Relaxed structures from a DFT study of gaseous ZrEt4; name: tetraethylzirconium

They can include metastable forms and fragments. An ion may have rearranged or come apart. Learned potentials proposed many of the starting structures.

The neutral form of ZrEt4 (8 C, 20 H and 1 Zr atoms, singlet), relaxed in ωB97X-D3(BJ):
29
pbc="F F F"
Zr 0.469 -0.061 0.057
C -2.315 0.288 1.263
C -1.534 0.903 0.091
H -2.597 -0.759 1.059
H -1.72 0.278 2.196
H -3.248 0.83 1.499
H -1.374 1.987 0.264
H -2.099 0.818 -0.855
C 1.127 2.131 2.311
C 1.698 0.869 1.648
H 1.769 2.52 3.121
H 1.001 2.95 1.583
H 0.133 1.946 2.754
H 1.853 0.068 2.402
H 2.702 1.072 1.223
C 0.445 0.491 -3.006
C 1.469 0.143 -1.913
H -0.038 1.465 -2.819
H 0.892 0.545 -4.014
H -0.366 -0.258 -3.061
H 1.973 -0.817 -2.144
H 2.271 0.905 -1.868
C -0.679 -2.638 -0.775
C 0.18 -2.226 0.434
H -1.106 -3.652 -0.686
H -1.542 -1.96 -0.925
H -0.095 -2.62 -1.711
H 1.104 -2.828 0.491
H -0.37 -2.388 1.381

The cation of ZrEt4 (8 C, 20 H and 1 Zr atoms, charge +1, doublet), relaxed in ωB97X-D3(BJ):
29
pbc="F F F"
Zr 0.207 -0.289 0.139
C -0.526 -2.491 -1.01
C 0.658 -2.394 -0.065
H -0.259 -2.758 -2.042
H -1.328 -3.156 -0.661
H -1.082 -1.499 -1.153
H 0.543 -2.992 0.852
H 1.626 -2.618 -0.538
C -1.804 2.179 -0.211
C -2.17 0.738 -0.246
H -1.653 2.599 -1.215
H -0.922 2.391 0.419
H -2.635 2.746 0.259
H -2.763 0.349 -1.081
H -2.249 0.185 0.706
C 0.855 0.964 -2.069
C 1.704 0.956 -0.808
H -0.168 0.476 -1.934
H 1.296 0.389 -2.897
H 0.587 1.966 -2.434
H 2.685 0.475 -0.942
H 1.841 1.95 -0.354
C 1.369 -0.165 2.419
C -0.108 0.171 2.247
H 1.984 0.698 2.707
H 1.56 -0.998 3.11
H 1.883 -0.53 1.469
H -0.36 1.195 2.56
H -0.771 -0.536 2.771

The anion of ZrEt4 (8 C, 20 H and 1 Zr atoms, charge -1, doublet), relaxed in ωB97X-D3(BJ):
29
pbc="F F F"
Zr 0.331 -0.008 0.19
C -2.872 0.256 1.023
C -1.875 0.612 -0.088
H -2.865 -0.83 1.233
H -2.607 0.756 1.973
H -3.926 0.528 0.803
H -1.916 1.701 -0.303
H -2.187 0.117 -1.037
C 2.233 2.006 1.988
C 1.886 0.52 1.82
H 3.04 2.213 2.723
H 2.557 2.454 1.031
H 1.351 2.587 2.317
H 1.574 0.089 2.795
H 2.807 -0.042 1.535
C 0.558 0.762 -3.001
C 1.188 1.104 -1.643
H -0.536 0.918 -2.984
H 0.949 1.356 -3.855
H 0.715 -0.302 -3.257
H 2.29 0.973 -1.69
H 1.034 2.188 -1.427
C -0.851 -3.011 -0.51
C -0.035 -2.257 0.55
H -1.035 -4.082 -0.277
H -1.843 -2.545 -0.655
H -0.35 -2.982 -1.495
H 0.942 -2.761 0.708
H -0.558 -2.321 1.533

The neutral form of ZrEt3 (6 C, 15 H and 1 Zr atoms, doublet), relaxed in ωB97X-D3(BJ):
22
pbc="F F F"
Zr 0.352 -0.435 0.772
C -2.72 -1.062 1.461
C -1.362 -1.742 1.247
H -3.495 -1.752 1.84
H -2.654 -0.232 2.186
H -3.104 -0.631 0.521
H -1.437 -2.572 0.518
H -1.014 -2.214 2.197
C 0.423 2.563 -0.508
C -0.2 1.698 0.594
H 0.155 2.192 -1.512
H 0.107 3.62 -0.459
H 1.526 2.559 -0.454
H 0.072 2.097 1.599
H -1.308 1.741 0.555
C 2.202 -0.367 -1.889
C 1.69 -1.279 -0.768
H 1.376 -0.015 -2.529
H 2.699 0.534 -1.49
H 2.933 -0.865 -2.551
H 2.543 -1.646 -0.148
H 1.217 -2.192 -1.181

The cation of ZrEt3 (6 C, 15 H and 1 Zr atoms, charge +1, singlet), relaxed in ωB97X-D3(BJ):
22
pbc="F F F"
Zr -0.311 -0.189 -0.33
C -0.832 -0.73 2.117
C -1.684 -1.227 0.966
H -0.336 -1.523 2.694
H 0.069 -0.085 1.786
H -1.349 -0.048 2.806
H -2.712 -0.835 0.969
H -1.691 -2.322 0.857
C -0.132 2.364 -0.321
C -1.041 1.608 -1.268
H 0.672 2.93 -0.813
H -0.655 3.02 0.389
H 0.469 1.681 0.393
H -2.113 1.812 -1.118
H -0.774 1.722 -2.33
C 2.127 -0.929 -0.565
C 1.03 -1.41 -1.492
H 2.912 -0.335 -1.055
H 1.76 -0.198 0.252
H 2.593 -1.72 0.039
H 0.842 -2.493 -1.439
H 1.159 -1.094 -2.539

The anion of ZrEt3 (6 C, 15 H and 1 Zr atoms, charge -1, singlet), relaxed in ωB97X-D3(BJ):
22
pbc="F F F"
Zr 0.424 0.037 0.239
C -2.728 -1.148 1.012
C -1.278 -1.347 0.577
H -3.263 -2.088 1.261
H -2.79 -0.501 1.905
H -3.312 -0.644 0.221
H -1.206 -2.017 -0.309
H -0.697 -1.868 1.392
C -0.457 3.305 0.784
C 0.567 2.256 0.351
H -0.868 3.068 1.782
H -0.054 4.337 0.842
H -1.315 3.332 0.09
H 1.001 2.503 -0.644
H 1.433 2.238 1.066
C 1.893 -2.201 -1.644
C 2.024 -0.76 -1.137
H 1.761 -2.909 -0.805
H 1.007 -2.318 -2.294
H 2.766 -2.561 -2.225
H 2.168 -0.052 -1.98
H 2.924 -0.661 -0.485
